Relaxed structures from a DFT study of these cases:
- bis(cyclopentadienyl)dimethylhafnium adsorbed on a full inhibitor layer of aniline (bound by aniline + OH* → C6H6N* + H2O; 4.2 per nm²) on amorphous HfO2 with 6.7 OH per nm²
- the reaction [C6H6N]* + HfCp2Me2 → Me* + [C6H6N]Hf(C5H5)2Me (HfCp2Me2 = bis(cyclopentadienyl)dimethylhafnium) at a full inhibitor layer of aniline (bound by aniline + OH* → C6H6N* + H2O; 4.2 per nm²) on amorphous HfO2 with 6.7 OH per nm²
- the reaction O-H* + HfCp2Me2 → O-Hf(C5H5)2Me* + CH4 (HfCp2Me2 = bis(cyclopentadienyl)dimethylhafnium) at a full inhibitor layer of aniline (bound by aniline + OH* → C6H6N* + H2O; 4.2 per nm²) on amorphous HfO2 with 6.7 OH per nm²
- the reaction O-H* + HfCp2Me2 → O-Hf(C5H5)Me2* + CpH (HfCp2Me2 = bis(cyclopentadienyl)dimethylhafnium) at a full inhibitor layer of aniline (bound by aniline + OH* → C6H6N* + H2O; 4.2 per nm²) on amorphous HfO2 with 6.7 OH per nm²
- bis(cyclopentadienyl)dimethylhafnium adsorbed on a full inhibitor layer of aniline (bound by aniline + OH* → C6H6N* + H2O; 4.2 per nm²), less one molecule per cell, on amorphous HfO2 with 6.7 OH per nm²
- the reaction [C6H5N]H* + HfCp2Me2 → [C6H5N]Hf(C5H5)2Me* + CH4 (HfCp2Me2 = bis(cyclopentadienyl)dimethylhafnium) at a full inhibitor layer of aniline (bound by aniline + OH* → C6H6N* + H2O; 4.2 per nm²), less one molecule per cell, on amorphous HfO2 with 6.7 OH per nm²
- the reaction O-H* + HfCp2Me2 → O-Hf(C5H5)2Me* + CH4 (HfCp2Me2 = bis(cyclopentadienyl)dimethylhafnium) at a full inhibitor layer of aniline (bound by aniline + OH* → C6H6N* + H2O; 4.2 per nm²), less one molecule per cell, on amorphous HfO2 with 6.7 OH per nm²
- the reaction O-H* + HfCp2Me2 → O-Hf(C5H5)Me2* + CpH (HfCp2Me2 = bis(cyclopentadienyl)dimethylhafnium) at a full inhibitor layer of aniline (bound by aniline + OH* → C6H6N* + H2O; 4.2 per nm²), less one molecule per cell, on amorphous HfO2 with 6.7 OH per nm²

They can include metastable forms and reference structures, such as a clean host or a free molecule. Learned potentials proposed many of the starting structures, and made any amorphous part.

A molecule (C17H19HfN), relaxed in r2SCAN+rVV10:
38
C17H19HfN
N 0.063 -0.303 -1.232
C -0.978 -1.147 -1.528
C -1.871 -1.569 -0.524
C -2.932 -2.414 -0.817
C -3.141 -2.874 -2.112
C -2.262 -2.472 -3.114
C -1.202 -1.626 -2.833
H 0.666 -0.165 -2.038
H -1.717 -1.231 0.496
H -3.6 -2.719 -0.02
H -3.968 -3.535 -2.336
H -2.405 -2.821 -4.13
H -0.529 -1.318 -3.627
Hf 0.798 0.718 0.435
C 2.999 -0.1 1.393
C 2.151 0.158 2.492
C 1.077 -0.767 2.439
C 1.272 -1.597 1.313
C 2.455 -1.181 0.664
H 3.899 0.441 1.146
H 2.301 0.919 3.241
H 0.263 -0.834 3.143
H 0.608 -2.379 0.975
H 2.848 -1.592 -0.253
C -1.263 1.384 1.674
C -0.237 2.234 2.162
C 0.164 3.079 1.108
C -0.626 2.768 -0.026
C -1.515 1.735 0.327
H -1.789 0.632 2.243
H 0.166 2.228 3.162
H 0.943 3.824 1.15
H -0.541 3.222 -1
H -2.222 1.252 -0.329
C 2.325 1.862 -0.742
H 2.952 2.533 -0.147
H 1.838 2.48 -1.503
H 3.008 1.173 -1.253

A slab (C36H50Hf29N4O59), relaxed in r2SCAN+rVV10 with the first 49 atoms held:
178
Lattice="11.0452 0 0 -0.3012 10.8186 0 0 0 32.5" pbc="T T F"
H 3.936 6.808 6
O 4.147 7.473 6.655
H 0.503 1.544 7.021
H 2.618 3.776 7.005
O 1.034 0.885 7.479
O 1.971 3.436 7.627
H 6.892 8.544 7.691
O 1.544 9.102 7.87
O 9.528 8.735 8.066
Hf 3.057 7.979 8.209
H 4.377 10.627 8.22
O 2.018 6.307 8.3
O 4.565 9.685 8.312
O 6.901 8.257 8.61
Hf -0.088 9.996 8.559
O 10.165 4.413 8.75
Hf 2.333 1.742 8.914
O 4.261 1.958 8.916
Hf 1.026 4.792 8.981
H 6.879 6.044 8.958
O 9.872 0.572 9.287
O 6.962 5.309 9.578
O 7.571 2.533 9.751
Hf 8.725 8.243 9.782
O 1.72 0.124 9.932
Hf 5.617 9.168 10.042
O 1.548 3.061 10.13
Hf 8.717 4.309 10.109
O 3.958 7.954 10.117
Hf 5.618 2.347 10.356
O 9.403 6.454 10.389
O 10.53 9.066 10.431
O 5.564 0.263 10.567
Hf 8.797 1.012 10.78
O 7.66 9.826 10.836
O 0.983 5.385 10.872
O 5.046 4.194 10.951
O 6.887 7.56 10.973
O 9.74 2.813 11.216
Hf 6.206 5.764 11.69
O 1.466 8.172 11.661
Hf 0.733 10.249 11.7
Hf -0.152 6.857 11.828
Hf 0.517 3.438 11.92
O 7.726 4.499 11.956
O 4.279 2.079 12.061
O 6.846 1.814 12.203
Hf 3.387 7.977 12.179
O 5.192 9.052 12.168
O 9.968 0.187 12.262
O 1.002 1.495 12.354
O 4.178 6.127 12.354
Hf 5.149 0.295 12.647
O 10.283 5.038 12.592
O 2.791 10.194 12.553
Hf 4.043 3.952 12.817
O 9.396 8.111 12.803
Hf 7.369 8.688 12.763
O 2.069 4.032 13.145
O 6.749 6.886 13.479
O 6.698 10.459 13.514
Hf 7.481 3.154 13.565
O 5.809 4.337 13.612
O 0.438 9.911 13.73
O 0.386 6.873 13.908
Hf 10.779 1.072 13.988
O -0.048 3.157 14.21
O 2.985 8.111 14.243
O 8.852 1.757 14.299
O 4.455 0.039 14.566
Hf 10.245 5.151 14.576
Hf 10.137 8.616 14.748
O 3.871 2.816 14.785
O 8.293 4.708 14.817
Hf 2.226 10.093 14.778
O 6.492 1.91 14.95
O 7.916 8.742 14.898
H 5.719 4.948 14.982
O 1.58 1.226 15.079
Hf 1.875 3.363 15.099
Hf 7.893 0.162 15.174
O 3.183 5.212 15.18
Hf 7.48 6.653 15.391
Hf 1.897 6.831 15.372
O 9.612 10.538 15.369
O 9.496 6.829 15.6
O 0.754 5.04 15.829
Hf 4.847 1.505 15.915
O 5.829 5.385 15.906
O 0.948 8.626 15.87
H 7.6 3.472 16.601
O 6.51 0.163 16.711
N 3.113 10.686 16.863
Hf 4.152 4.901 16.965
O 2.619 3.423 17.117
O 3.058 6.751 17.136
H 3.861 10.016 17.062
H 0.926 0.77 17.254
N 6.95 7.331 17.329
H 9.434 8.272 17.441
H 6.271 10.418 17.502
N 5.204 2.909 17.66
C 7.617 3.355 17.674
H 6.076 6.972 17.701
H 9.685 3.885 17.832
H 2.213 2.999 17.883
H 3.046 7.282 17.941
C 8.722 8.829 18.039
C 2.84 0.268 18.087
C 1.539 0.791 18.147
C 7.395 8.368 18.113
C 6.44 3.024 18.35
H 4.512 2.629 18.358
C 8.79 3.594 18.376
H 10.181 10.236 18.681
C 9.15 9.918 18.779
N 4.577 5.418 18.954
C 6.54 9.033 19.022
H 5.524 8.668 19.145
H 5.414 4.887 19.198
C 3.589 0.249 19.275
C 1.05 1.345 19.327
H 0.043 1.752 19.34
H 4.287 10.644 19.26
H 2.279 6.732 19.53
C 8.289 10.585 19.644
C 6.486 2.897 19.745
C 8.823 3.506 19.764
C 6.987 10.113 19.777
C 4.358 6.328 19.974
C 3.139 7.015 20.129
H 8.925 0.624 20.213
H 5.58 2.636 20.284
H 9.726 3.742 20.314
H -0.14 7.562 20.309
C 7.665 3.142 20.441
C 3.086 0.782 20.453
C 1.82 1.358 20.487
H 6.303 10.598 20.467
H 6.32 6.064 20.808
C 5.379 6.599 20.905
H 8.303 7.645 20.906
C 10.409 6.927 21.028
C 2.995 7.991 21.11
H 2.048 8.513 21.199
H 10.715 9.92 21.232
C 9.026 6.969 21.342
H 3.694 0.75 21.352
H 1.428 1.781 21.403
H 7.673 3.064 21.523
H 1.005 5.637 21.802
C -0.042 5.899 21.795
C 5.214 7.55 21.896
C 4.029 8.277 21.992
C 8.772 5.968 22.306
H 8.278 9.876 22.342
C 10.505 9.904 22.29
C 9.992 5.313 22.59
H 6.025 7.738 22.593
H 7.821 5.754 22.77
H 3.904 9.023 22.767
C 9.214 9.884 22.879
H 1.485 9.895 23.215
H 10.135 4.528 23.317
C 0.411 9.907 23.333
Hf 10.24 7.688 23.414
H 2.007 7.164 23.709
C 1.124 7.04 24.344
C 9.378 9.892 24.284
H 1.066 5.975 24.596
C 10.76 9.896 24.563
H 7.864 7.301 24.995
H 8.585 9.871 25.015
C 8.927 7.068 25.123
H 8.996 5.988 25.287
H 1.317 7.591 25.27
H 0.164 9.864 25.544
H 9.249 7.566 26.044

A slab (C36H50Hf29N4O59), relaxed in r2SCAN+rVV10 with the first 49 atoms held:
178
Lattice="11.0452 0 0 -0.3012 10.8186 0 0 0 32.5" pbc="T T F"
H 3.936 6.808 6
O 4.147 7.473 6.655
H 0.503 1.544 7.021
H 2.618 3.776 7.005
O 1.034 0.885 7.479
O 1.971 3.436 7.627
H 6.892 8.544 7.691
O 1.544 9.102 7.869
O 9.528 8.735 8.066
Hf 3.057 7.979 8.209
H 4.377 10.627 8.22
O 2.018 6.307 8.3
O 4.565 9.685 8.312
O 6.901 8.257 8.61
Hf -0.088 9.996 8.559
O 10.165 4.413 8.75
Hf 2.333 1.742 8.914
O 4.261 1.958 8.916
Hf 1.026 4.792 8.981
H 6.879 6.044 8.958
O 9.872 0.572 9.287
O 6.962 5.309 9.578
O 7.571 2.533 9.751
Hf 8.725 8.243 9.782
O 1.72 0.124 9.932
Hf 5.617 9.168 10.042
O 1.548 3.061 10.13
Hf 8.717 4.309 10.109
O 3.958 7.954 10.117
Hf 5.618 2.347 10.356
O 9.403 6.454 10.389
O 10.53 9.066 10.431
O 5.564 0.263 10.567
Hf 8.797 1.012 10.78
O 7.66 9.826 10.836
O 0.983 5.385 10.872
O 5.046 4.194 10.951
O 6.887 7.56 10.973
O 9.74 2.813 11.216
Hf 6.206 5.764 11.69
O 1.466 8.172 11.661
Hf 0.733 10.249 11.7
Hf -0.152 6.857 11.828
Hf 0.517 3.438 11.92
O 7.726 4.499 11.956
O 4.279 2.079 12.061
O 6.846 1.814 12.203
Hf 3.387 7.977 12.179
O 5.192 9.052 12.168
O 9.969 0.187 12.261
O 1.002 1.495 12.353
O 4.178 6.127 12.354
Hf 5.155 0.296 12.646
O 10.284 5.037 12.592
O 2.79 10.193 12.554
Hf 4.043 3.951 12.817
O 9.397 8.11 12.801
Hf 7.373 8.69 12.762
O 2.069 4.03 13.145
O 6.748 6.887 13.479
O 6.7 10.46 13.512
Hf 7.483 3.155 13.567
O 5.808 4.336 13.612
O 0.439 9.91 13.73
O 0.386 6.873 13.907
Hf 10.78 1.071 13.988
O -0.049 3.156 14.212
O 2.985 8.111 14.24
O 8.854 1.755 14.297
O 4.46 0.037 14.564
Hf 10.244 5.151 14.578
O 3.87 2.811 14.788
O 8.292 4.704 14.823
Hf 10.139 8.615 14.752
Hf 2.23 10.091 14.774
O 7.921 8.746 14.893
O 6.497 1.912 14.952
H 5.718 4.943 14.986
O 1.581 1.225 15.08
Hf 1.874 3.36 15.103
Hf 7.898 0.16 15.175
O 3.181 5.204 15.183
Hf 7.475 6.657 15.389
Hf 1.898 6.83 15.371
O 9.616 10.539 15.374
O 9.491 6.828 15.596
O 0.753 5.043 15.829
Hf 4.851 1.502 15.911
O 5.828 5.381 15.909
O 0.95 8.622 15.868
H 7.596 3.508 16.644
O 6.523 0.169 16.718
N 3.119 10.684 16.859
Hf 4.15 4.904 16.968
O 2.605 3.435 17.124
O 3.101 6.775 17.108
H 3.872 10.024 17.069
H 0.884 0.634 17.251
N 6.919 7.365 17.307
H 9.438 8.2 17.471
H 6.292 10.418 17.506
N 5.183 2.919 17.656
C 7.602 3.332 17.709
H 6.029 7.035 17.666
H 2.199 3.013 17.891
H 9.685 3.786 17.913
H 3.098 7.321 17.904
C 2.837 0.283 18.074
C 1.508 0.726 18.131
C 7.394 8.374 18.113
C 8.74 8.776 18.069
H 4.481 2.631 18.342
C 6.412 2.994 18.361
C 8.776 3.491 18.432
H 10.263 10.055 18.813
C 9.212 9.802 18.868
N 4.545 5.408 18.983
C 6.554 9.053 19.025
H 5.519 8.736 19.121
H 4.628 0.001 19.235
C 3.602 0.358 19.25
C 0.996 1.285 19.299
H -0.036 1.623 19.309
H 5.355 4.851 19.26
H 2.312 6.873 19.437
C 6.44 2.795 19.747
C 8.372 10.474 19.749
C 8.794 3.308 19.81
C 7.042 10.076 19.831
H 10.504 5.635 20.038
C 4.354 6.372 19.957
C 3.181 7.149 20.026
H 0.172 7.245 20.028
H 5.521 2.536 20.264
H 9.495 7.068 20.263
H 9.047 0.457 20.373
C 3.079 0.899 20.416
C 1.775 1.385 20.448
H 9.708 3.462 20.37
C 7.621 2.951 20.462
C 10.463 6.618 20.517
H 6.371 10.566 20.53
H 6.249 6.012 20.917
C 5.351 6.623 20.921
C 3.079 8.209 20.918
H 2.175 8.807 20.919
H 1.545 4.713 21.063
H 3.696 0.945 21.306
H -0.013 9.374 21.348
H 1.373 1.817 21.357
H 7.616 2.8 21.536
C 5.219 7.654 21.834
C 4.101 8.486 21.817
C 1.29 4.813 22.106
H 8.53 8.866 22.078
C 10.726 9.033 22.326
H 10.65 3.377 22.373
H 8.531 4.69 22.538
H 4.018 9.313 22.513
H 6.013 7.827 22.553
H 7.795 6.281 22.746
C 9.395 8.78 22.719
C 0.279 4.106 22.793
H 2.714 6.375 22.803
Hf 10.612 6.543 22.753
C 1.902 5.699 23.024
C 8.596 5.627 23.103
C 0.527 8.738 23.42
H 1.603 8.819 23.437
C 0.271 4.542 24.138
H 8.371 5.381 24.146
C 9.408 8.348 24.063
C 1.278 5.519 24.283
C 10.75 8.317 24.499
H 8.547 8.058 24.644
H 10.643 4.198 24.908
H 1.528 6.045 25.191
H 0.045 8.033 25.483

A slab (C36H50Hf29N4O59), relaxed in r2SCAN+rVV10 with the first 49 atoms held:
178
Lattice="11.0452 0 0 -0.3012 10.8186 0 0 0 32.5" pbc="T T F"
H 3.936 6.808 6
O 4.147 7.473 6.655
H 0.503 1.544 7.021
H 2.618 3.776 7.005
O 1.034 0.885 7.479
O 1.971 3.436 7.627
H 6.892 8.544 7.691
O 1.544 9.102 7.87
O 9.528 8.735 8.066
Hf 3.057 7.979 8.209
H 4.377 10.627 8.22
O 2.018 6.307 8.3
O 4.565 9.685 8.312
O 6.901 8.257 8.61
Hf -0.088 9.996 8.559
O 10.165 4.413 8.75
Hf 2.333 1.742 8.914
O 4.261 1.958 8.916
Hf 1.026 4.792 8.981
H 6.879 6.044 8.958
O 9.872 0.572 9.287
O 6.962 5.309 9.578
O 7.571 2.533 9.751
Hf 8.725 8.243 9.782
O 1.72 0.124 9.932
Hf 5.617 9.168 10.042
O 1.548 3.061 10.13
Hf 8.717 4.309 10.109
O 3.958 7.954 10.117
Hf 5.618 2.347 10.356
O 9.403 6.454 10.389
O 10.53 9.066 10.431
O 5.564 0.263 10.567
Hf 8.797 1.012 10.78
O 7.66 9.826 10.836
O 0.983 5.385 10.872
O 5.046 4.194 10.951
O 6.887 7.56 10.973
O 9.74 2.813 11.216
Hf 6.206 5.764 11.69
O 1.466 8.172 11.661
Hf 0.733 10.249 11.7
Hf -0.152 6.857 11.828
Hf 0.517 3.438 11.92
O 7.726 4.499 11.956
O 4.279 2.079 12.061
O 6.846 1.814 12.203
Hf 3.387 7.977 12.179
O 5.192 9.052 12.168
O 9.968 0.187 12.262
O 1.001 1.495 12.353
O 4.179 6.126 12.352
Hf 5.154 0.296 12.647
O 10.283 5.037 12.591
O 2.789 10.193 12.554
Hf 4.043 3.952 12.815
O 9.397 8.11 12.802
Hf 7.373 8.688 12.761
O 2.069 4.032 13.146
O 6.75 6.884 13.477
O 6.701 10.458 13.51
Hf 7.48 3.155 13.566
O 5.807 4.335 13.612
O 0.437 9.911 13.729
O 0.387 6.871 13.907
Hf 10.778 1.072 13.987
O -0.049 3.157 14.21
O 2.983 8.111 14.243
O 8.852 1.758 14.3
O 4.456 0.038 14.565
Hf 10.245 5.15 14.576
O 3.871 2.816 14.787
O 8.293 4.708 14.817
Hf 10.138 8.617 14.751
Hf 2.228 10.091 14.774
O 6.49 1.907 14.946
O 7.917 8.741 14.895
H 5.717 4.949 14.978
O 1.578 1.228 15.078
Hf 1.875 3.36 15.101
Hf 7.894 0.161 15.173
O 3.184 5.215 15.181
Hf 7.48 6.653 15.388
Hf 1.895 6.829 15.374
O 9.612 10.538 15.37
O 9.496 6.827 15.599
O 0.754 5.038 15.828
Hf 4.847 1.504 15.915
O 5.829 5.386 15.904
O 0.946 8.624 15.87
H 7.6 3.472 16.598
O 6.514 0.162 16.711
N 3.113 10.684 16.861
Hf 4.154 4.902 16.964
O 2.617 3.429 17.119
O 3.053 6.75 17.141
H 3.859 10.013 17.059
H 0.928 0.784 17.252
N 6.946 7.342 17.325
H 9.448 8.229 17.456
H 6.287 10.43 17.51
N 5.204 2.909 17.658
C 7.62 3.345 17.67
H 6.058 7.006 17.685
H 9.695 3.855 17.826
H 2.215 3 17.885
H 3.034 7.275 17.949
C 2.837 0.262 18.086
C 1.54 0.795 18.145
C 7.406 8.368 18.114
C 8.744 8.799 18.052
C 6.442 3.018 18.347
H 4.513 2.633 18.358
C 8.798 3.568 18.371
H 10.228 10.174 18.71
C 9.19 9.877 18.798
N 4.589 5.423 18.952
C 6.559 9.047 19.02
H 5.536 8.701 19.137
H 5.437 4.907 19.188
C 3.581 0.228 19.277
C 1.049 1.342 19.328
H 0.045 1.753 19.34
H 4.275 10.614 19.263
H 2.274 6.696 19.549
C 6.491 2.883 19.741
C 8.335 10.562 19.657
C 8.833 3.469 19.758
C 7.022 10.118 19.778
C 4.364 6.329 19.974
C 3.134 6.993 20.143
H 8.984 0.594 20.228
H 5.583 2.625 20.28
H 9.739 3.693 20.308
H -0.105 7.53 20.329
C 7.673 3.113 20.435
C 3.076 0.754 20.459
C 1.814 1.34 20.491
H 6.343 10.616 20.464
H 6.34 6.104 20.784
C 5.391 6.62 20.894
H 8.331 7.632 20.885
C 10.427 6.892 21.033
C 2.979 7.959 21.132
H 2.023 8.46 21.235
C 9.04 6.945 21.326
H -0.272 9.883 21.277
H 3.679 0.708 21.359
H 1.422 1.76 21.409
H 7.683 3.027 21.516
H 1 5.582 21.822
C -0.046 5.852 21.801
C 5.216 7.56 21.893
C 4.016 8.26 22.006
C 8.762 5.938 22.278
H 8.31 9.853 22.327
C 10.537 9.863 22.33
C 9.972 5.269 22.575
H 6.031 7.763 22.581
H 7.803 5.732 22.727
H 3.883 8.999 22.787
C 9.232 9.85 22.887
H 10.096 4.479 23.3
H 1.494 9.825 23.304
Hf 10.226 7.639 23.422
C 0.418 9.849 23.396
H 1.985 7.126 23.755
C 9.362 9.845 24.296
C 1.092 6.971 24.37
H 1.045 5.898 24.591
C 10.737 9.834 24.608
H 7.819 7.265 24.947
H 8.551 9.826 25.007
C 8.877 7.019 25.1
H 8.928 5.936 25.257
H 1.262 7.498 25.315
H 0.116 9.789 25.599
H 9.18 7.505 26.034

A slab (C24H34Hf28N4O59), relaxed in r2SCAN+rVV10 with the first 49 atoms held:
149
Lattice="11.0452 0 0 -0.3012 10.8186 0 0 0 30" pbc="T T F"
H 3.936 6.808 6
O 4.147 7.473 6.655
H 0.503 1.544 7.021
H 2.618 3.776 7.005
O 1.034 0.885 7.479
O 1.971 3.436 7.627
H 6.892 8.544 7.691
O 1.544 9.102 7.87
O 9.528 8.735 8.066
Hf 3.057 7.979 8.209
H 4.377 10.627 8.22
O 2.018 6.307 8.3
O 4.565 9.685 8.312
O 6.901 8.257 8.61
Hf -0.088 9.996 8.559
O 10.165 4.413 8.75
Hf 2.333 1.742 8.914
O 4.261 1.958 8.916
Hf 1.026 4.792 8.981
H 6.879 6.044 8.958
O 9.872 0.572 9.287
O 6.962 5.309 9.578
O 7.571 2.533 9.751
Hf 8.725 8.243 9.782
O 1.72 0.124 9.932
Hf 5.617 9.168 10.042
O 1.548 3.061 10.13
Hf 8.717 4.309 10.109
O 3.958 7.954 10.117
Hf 5.618 2.347 10.356
O 9.403 6.454 10.389
O 10.53 9.066 10.431
O 5.564 0.263 10.567
Hf 8.797 1.012 10.78
O 7.66 9.826 10.836
O 0.983 5.385 10.872
O 5.046 4.194 10.951
O 6.887 7.56 10.973
O 9.74 2.813 11.216
Hf 6.206 5.764 11.69
O 1.466 8.172 11.661
Hf 0.733 10.249 11.7
Hf -0.152 6.857 11.828
Hf 0.517 3.438 11.92
O 7.726 4.499 11.956
O 4.279 2.079 12.061
O 6.846 1.814 12.203
Hf 3.387 7.977 12.179
O 5.192 9.052 12.168
O 9.967 0.186 12.262
O 1.001 1.494 12.352
O 4.179 6.127 12.354
Hf 5.155 0.296 12.647
O 10.283 5.036 12.591
O 2.79 10.193 12.555
Hf 4.045 3.952 12.819
O 9.397 8.11 12.802
Hf 7.373 8.689 12.762
O 2.07 4.027 13.144
O 6.75 6.887 13.478
O 6.701 10.459 13.512
Hf 7.481 3.155 13.567
O 5.809 4.337 13.614
O 0.438 9.911 13.729
O 0.385 6.87 13.905
Hf 10.779 1.071 13.987
O -0.048 3.155 14.209
O 2.988 8.111 14.241
O 8.853 1.756 14.298
O 4.462 0.041 14.564
Hf 10.244 5.15 14.576
O 3.873 2.81 14.787
O 8.293 4.706 14.82
Hf 10.141 8.617 14.751
Hf 2.231 10.092 14.773
O 7.92 8.745 14.895
O 6.498 1.909 14.956
H 5.716 4.953 14.987
O 1.581 1.225 15.078
Hf 1.875 3.357 15.1
Hf 7.896 0.16 15.175
O 3.184 5.207 15.176
Hf 7.481 6.659 15.389
Hf 1.899 6.828 15.366
O 9.614 10.539 15.375
O 9.495 6.828 15.6
O 0.753 5.037 15.828
Hf 4.851 1.504 15.919
O 5.827 5.393 15.909
O 0.948 8.622 15.864
H 7.614 3.483 16.619
O 6.526 0.165 16.724
N 3.124 10.676 16.852
Hf 4.15 4.904 16.967
H 3.872 10.005 17.045
O 2.615 3.426 17.118
O 3.049 6.756 17.127
H 0.916 0.701 17.259
N 6.938 7.351 17.316
H 9.457 8.206 17.497
H 6.292 10.413 17.511
N 5.206 2.926 17.659
C 7.624 3.351 17.69
H 6.034 7.037 17.656
H 2.228 2.982 17.884
H 9.708 3.808 17.861
H 2.945 7.222 17.968
C 2.85 0.251 18.078
C 1.539 0.743 18.144
C 7.408 8.35 18.136
C 8.755 8.758 18.11
H 4.511 2.656 18.358
C 6.436 3.037 18.357
C 8.802 3.539 18.399
C 9.211 9.782 18.924
H 10.259 10.05 18.88
N 4.475 5.41 18.982
C 6.557 9.015 19.047
H 5.525 8.685 19.127
H 4.32 10.676 19.235
C 3.61 0.251 19.259
C 1.044 1.282 19.328
H 0.026 1.659 19.346
H 5.364 5.023 19.298
H 1.918 6.102 19.348
C 6.473 2.893 19.75
C 8.829 3.415 19.785
C 8.357 10.44 19.803
C 7.028 10.033 19.868
C 3.984 6.274 19.951
C 2.617 6.609 20.007
H 5.558 2.646 20.281
H 9.746 3.586 20.336
H 9.019 0.426 20.43
C 3.101 0.77 20.442
C 1.821 1.313 20.482
C 7.657 3.082 20.453
H 6.347 10.516 20.561
H 5.887 6.598 20.898
C 4.832 6.851 20.914
C 2.143 7.534 20.93
H 1.088 7.783 20.935
H 3.715 0.754 21.335
H 1.428 1.732 21.4
H 7.658 2.975 21.532
C 4.346 7.755 21.845
C 3.002 8.121 21.851
H 5.03 8.188 22.566
H 2.629 8.839 22.57

A slab (C36H50Hf29N4O59), relaxed in r2SCAN+rVV10 with the first 49 atoms held:
178
Lattice="11.0452 0 0 -0.3012 10.8186 0 0 0 32.5" pbc="T T F"
H 3.936 6.808 6
O 4.147 7.473 6.655
H 0.503 1.544 7.021
H 2.618 3.776 7.005
O 1.034 0.885 7.479
O 1.971 3.436 7.627
H 6.892 8.544 7.691
O 1.544 9.102 7.869
O 9.528 8.735 8.066
Hf 3.057 7.979 8.209
H 4.377 10.627 8.22
O 2.018 6.307 8.3
O 4.565 9.685 8.312
O 6.901 8.257 8.61
Hf -0.088 9.996 8.559
O 10.165 4.413 8.75
Hf 2.333 1.742 8.914
O 4.261 1.958 8.916
Hf 1.026 4.792 8.981
H 6.879 6.044 8.958
O 9.872 0.572 9.287
O 6.962 5.309 9.578
O 7.571 2.533 9.751
Hf 8.725 8.243 9.782
O 1.72 0.124 9.932
Hf 5.617 9.168 10.042
O 1.548 3.061 10.13
Hf 8.717 4.309 10.109
O 3.958 7.954 10.117
Hf 5.618 2.347 10.356
O 9.403 6.454 10.389
O 10.53 9.066 10.431
O 5.564 0.263 10.567
Hf 8.797 1.012 10.78
O 7.66 9.826 10.836
O 0.983 5.385 10.872
O 5.046 4.194 10.951
O 6.887 7.56 10.973
O 9.74 2.813 11.216
Hf 6.206 5.764 11.69
O 1.466 8.172 11.661
Hf 0.733 10.249 11.7
Hf -0.152 6.857 11.828
Hf 0.517 3.438 11.92
O 7.726 4.499 11.956
O 4.279 2.079 12.061
O 6.846 1.814 12.203
Hf 3.387 7.977 12.179
O 5.192 9.052 12.168
O 9.963 0.184 12.257
O 1.002 1.507 12.375
O 4.149 6.127 12.368
O 10.298 5.042 12.616
O 2.784 10.179 12.555
Hf 5.166 0.311 12.654
Hf 4.032 3.946 12.764
O 9.391 8.1 12.758
Hf 7.367 8.715 12.76
O 2.061 4.106 13.209
O 5.791 4.374 13.543
O 6.726 6.899 13.472
O 6.652 10.471 13.539
Hf 7.439 3.164 13.6
O 0.413 9.909 13.729
O 0.362 6.907 13.94
Hf 10.714 1.045 13.992
O -0.083 3.131 14.23
O 8.796 1.715 14.296
O 2.998 8.114 14.263
O 4.377 0.237 14.534
Hf 10.308 5.158 14.59
O 3.846 3.042 14.73
Hf 10.091 8.589 14.72
Hf 2.243 10.114 14.732
O 8.351 4.649 14.81
O 7.973 8.791 14.798
O 6.417 1.996 14.985
O 1.541 1.194 15.083
Hf 1.858 3.214 15.094
Hf 7.853 0.145 15.209
H 5.626 4.735 15.24
Hf 7.376 6.542 15.336
O 9.6 10.538 15.415
Hf 1.917 6.965 15.522
O 9.427 6.805 15.607
O 1 5.027 15.707
O 0.965 8.66 15.887
Hf 4.746 1.659 15.969
O 5.869 5.221 16.058
O 6.381 0.144 16.644
O 3.341 6.354 16.715
H 7.632 3.125 16.765
H 5.497 7.598 16.842
N 3.103 10.704 16.794
N 6.512 7.682 16.864
H 3.925 10.113 16.937
H 0.732 0.064 17.048
O 2.84 3.19 16.998
H -0.017 6.575 17.477
H 6.126 10.444 17.47
H 9.821 2.552 17.762
C 7.683 2.712 17.765
H 2.325 2.922 17.771
Hf 4.351 4.947 17.773
N 5.236 2.72 17.881
H 8.978 7.646 17.87
C 6.921 8.263 18.03
C 2.355 10.687 17.999
C 0.959 10.756 17.981
C 8.91 2.396 18.334
H 6.848 5.112 18.274
C 0.423 6.982 18.387
H 0.379 8.068 18.357
C 6.5 2.497 18.484
H 0.703 4.155 18.483
H 1.457 6.651 18.503
C 8.254 8.183 18.472
H 4.534 2.405 18.557
H 4.952 8.903 18.591
N 6.062 5.46 18.819
C 6.003 8.927 18.871
C 0.232 10.585 19.148
H 10.197 10.602 19.092
H -0.169 6.608 19.219
C 2.992 10.565 19.243
H 4.074 10.597 19.286
O 3.294 5.088 19.396
H 2.211 2.101 19.48
C 0.688 3.752 19.486
C 8.988 1.91 19.637
C 8.617 8.674 19.716
C 6.588 2.031 19.794
C 1.482 2.707 19.999
H 8.187 4.368 20.016
H 9.948 1.7 20.086
C 6.482 5.672 20.12
H 9.635 8.531 20.058
C 6.392 9.45 20.095
C 7.82 1.749 20.364
H 5.68 1.912 20.377
C 0.868 10.367 20.363
C 2.257 10.389 20.409
C -0.083 4.271 20.549
H 10.245 5.072 20.482
H 4.942 7.056 20.528
C 7.701 9.323 20.535
C 7.629 5.053 20.642
H 5.652 9.924 20.734
H 0.824 7.702 20.912
C 5.788 6.547 20.956
Hf 2.27 4.845 21.085
H 3.447 7.781 21.304
H 0.291 10.221 21.269
H 7.863 1.409 21.392
C 1.191 2.567 21.375
H 2.774 10.272 21.355
H 3.992 2.645 21.531
H 7.996 9.687 21.511
C 0.214 3.518 21.711
C 1.359 7.145 21.664
C 2.758 7.186 21.877
H 1.651 1.86 22.045
C 8.024 5.278 21.951
C 3.842 3.58 22.079
H 4.789 4.132 22.068
C 6.215 6.809 22.247
H 8.881 4.742 22.342
H 10.838 3.664 22.693
C 0.793 6.314 22.654
H 10.786 6.096 22.757
C 7.33 6.164 22.769
H 5.683 7.541 22.846
C 3.058 6.337 22.964
H 3.631 3.31 23.119
C 1.84 5.794 23.438
H 4.037 6.117 23.354
H 7.656 6.354 23.785
H 1.741 5.093 24.253
